Relaxed structures: P-3m1 Ge2As2Te5(0001) on P63/mmc MoTe2(0001)

3 cells of Ge2As2Te5(0001) on 4 of MoTe2(0001), with [01-10] along [11-20]; the film is strained by −0.4% and −0.4% in the plane and +0.7% along its normal. The learned potential PET-MAD placed the film on the substrate, for up to three pairs of terminations. DFT then relaxed up to 6 Å on each side of the interface, with the rest of the substrate held and the rest of the film rigid, and the same atoms of each slab alone.

The interface (12 As, 12 Ge, 16 Mo and 62 Te atoms), relaxed in r2SCAN+rVV10:
102
Lattice="7.0916 0 0 -3.5458 6.1415 0 0 0 76.8" pbc="T T F"
Te 1.768 1.024 8.79
Te 5.314 1.024 8.79
Te -0.005 4.094 8.79
Te 3.541 4.094 8.79
Mo -0.007 2.048 10.58
Mo 3.539 2.048 10.58
Mo -1.78 5.119 10.58
Mo 1.766 5.119 10.58
Te 1.767 1.024 12.374
Te 5.313 1.024 12.374
Te -0.006 4.094 12.374
Te 3.54 4.094 12.374
Te 0 2.047 15.851
Te 3.546 2.047 15.851
Te -1.773 5.118 15.851
Te 1.773 5.118 15.851
Mo 1.773 1.024 17.647
Mo 5.319 1.024 17.647
Mo 0 4.094 17.647
Mo 3.546 4.094 17.647
Te 0 2.047 19.442
Te 3.546 2.047 19.442
Te -1.773 5.118 19.442
Te 1.773 5.118 19.442
Te 1.773 1.024 22.971
Te 5.319 1.024 22.971
Te 0 4.094 22.971
Te 3.546 4.094 22.971
Mo 0 2.047 24.766
Mo 3.546 2.047 24.766
Mo -1.773 5.118 24.766
Mo 1.773 5.118 24.766
Te 1.773 1.024 26.562
Te 5.319 1.024 26.562
Te 0 4.094 26.562
Te 3.546 4.094 26.562
Te 0.022 2.049 30.033
Te 3.56 2.05 30.031
Te -1.766 5.113 30.032
Te 1.782 5.128 30.033
Mo 1.797 1.017 31.826
Mo 5.335 1.037 31.826
Mo 0.012 4.098 31.823
Mo 3.546 4.094 31.827
Te 0.034 2.049 33.608
Te 3.561 2.05 33.63
Te -1.771 5.105 33.614
Te 1.775 5.136 33.613
Te 2.523 0.052 37.255
Te -1.084 2.064 37.262
Te 2.528 4.086 37.257
As 0.139 0.015 38.807
As 3.684 2.064 38.789
As 0.138 4.111 38.812
Te 4.876 0.003 40.657
Te 1.305 2.068 40.66
Te -2.213 4.128 40.657
Ge 2.503 0.017 42.372
Ge -1.043 2.065 42.372
Ge 2.503 4.112 42.372
Te 0.138 0.017 44.155
Te 3.684 2.064 44.155
Te 0.138 4.111 44.155
Ge 4.863 0.015 45.94
Ge 1.317 2.062 45.94
Ge -2.229 4.109 45.94
Te 2.5 0.016 47.651
Te -1.046 2.064 47.651
Te 2.5 4.111 47.651
As 0.133 0.013 49.525
As 3.679 2.061 49.525
As 0.133 4.108 49.525
Te 4.866 0.016 51.067
Te 1.32 2.063 51.067
Te -2.226 4.11 51.067
Te 2.505 0.012 54.238
Te -1.041 2.059 54.238
Te 2.505 4.106 54.238
As 0.139 0.018 55.786
As 3.685 2.066 55.786
As 0.139 4.113 55.786
Te 4.866 0.017 57.66
Te 1.321 2.064 57.66
Te -2.225 4.111 57.66
Ge 2.503 0.017 59.371
Ge -1.043 2.065 59.371
Ge 2.503 4.112 59.371
Te 0.138 0.017 61.154
Te 3.684 2.064 61.154
Te 0.138 4.111 61.154
Ge 4.863 0.015 62.939
Ge 1.317 2.062 62.939
Ge -2.229 4.109 62.939
Te 2.504 0.018 64.644
Te -1.042 2.065 64.644
Te 2.504 4.112 64.644
As 0.132 0.015 66.476
As 3.677 2.062 66.476
As 0.132 4.109 66.476
Te 4.865 0.016 68.046
Te 1.319 2.063 68.046
Te -2.227 4.11 68.046

The strained slab of P-3m1 Ge2As2Te5(0001) alone (12 As, 12 Ge and 30 Te atoms), relaxed in r2SCAN+rVV10:
54
Lattice="7.0916 0 0 -3.5458 6.1415 0 0 0 44.8" pbc="T T F"
Te 2.506 0.02 7.005
Te -1.039 2.067 7.005
Te 2.506 4.115 7.005
As 0.14 0.016 8.541
As 3.686 2.063 8.541
As 0.14 4.11 8.541
Te 4.87 0.019 10.404
Te 1.324 2.066 10.404
Te -2.222 4.113 10.404
Ge 2.504 0.018 12.117
Ge -1.041 2.065 12.117
Ge 2.504 4.112 12.117
Te 0.139 0.017 13.9
Te 3.685 2.064 13.9
Te 0.139 4.111 13.9
Ge 4.864 0.015 15.684
Ge 1.318 2.062 15.684
Ge -2.227 4.109 15.684
Te 2.502 0.017 17.395
Te -1.044 2.064 17.395
Te 2.502 4.111 17.395
As 0.135 0.014 19.269
As 3.681 2.061 19.269
As 0.135 4.108 19.269
Te 4.867 0.016 20.812
Te 1.321 2.063 20.812
Te -2.224 4.11 20.812
Te 2.507 0.012 23.983
Te -1.039 2.06 23.983
Te 2.507 4.107 23.983
As 0.141 0.019 25.531
As 3.687 2.066 25.531
As 0.141 4.113 25.531
Te 4.868 0.017 27.404
Te 1.322 2.064 27.404
Te -2.224 4.111 27.404
Ge 2.504 0.018 29.116
Ge -1.041 2.065 29.116
Ge 2.504 4.112 29.116
Te 0.139 0.017 30.899
Te 3.685 2.064 30.899
Te 0.139 4.111 30.899
Ge 4.864 0.015 32.684
Ge 1.318 2.062 32.684
Ge -2.227 4.109 32.684
Te 2.506 0.018 34.388
Te -1.04 2.065 34.388
Te 2.506 4.113 34.388
As 0.133 0.015 36.22
As 3.679 2.062 36.22
As 0.133 4.109 36.22
Te 4.867 0.016 37.791
Te 1.321 2.063 37.791
Te -2.225 4.111 37.791
